Relaxed crystal structures

CaMn2Cl6 (Pnnm), relaxed in r2SCAN+U:
{"group": "Pnnm", "cell": {"a": 5.999, "b": 6.273, "c": 11.649}, "sites": [["Ca", "2a", 0, 0, 0], ["Mn", "4e", 0, 0, 0.3328], ["Cl", "4g", 0.2815, 0.3433, 0], ["Cl", "8h", 0.2647, 0.3267, 0.3236]]}

LiMnCl4 (P21212), relaxed in r2SCAN+U:
{"group": "P2_12_12", "cell": {"a": 5.844, "b": 6.367, "c": 6.995}, "sites": [["Mn", "2a", 0, 0, 0.1228], ["Li", "2a", 0, 0, 0.6231], ["Cl", "4c", 0.2769, 0.3497, 0.1133], ["Cl", "4c", 0.2843, 0.3494, 0.6425]]}

TlMnCl3 (Pnma), relaxed in r2SCAN+U:
{"group": "Pnma", "cell": {"a": 7.094, "b": 10.077, "c": 7.072}, "sites": [["Tl", "4c", 0.0307, 0.25, 0.9946], ["Mn", "4b", 0, 0, 0.5], ["Cl", "4c", 0.4977, 0.25, 0.0449], ["Cl", "8d", 0.2811, 0.0226, 0.7188]]}

Mn2SnCl6 (Pnnm), relaxed in r2SCAN+U:
{"group": "Pnnm", "cell": {"a": 6.054, "b": 6.359, "c": 11.786}, "sites": [["Sn", "2a", 0, 0, 0], ["Mn", "4e", 0, 0, 0.3327], ["Cl", "4g", 0.2805, 0.3563, 0], ["Cl", "8h", 0.2561, 0.3279, 0.3178]]}
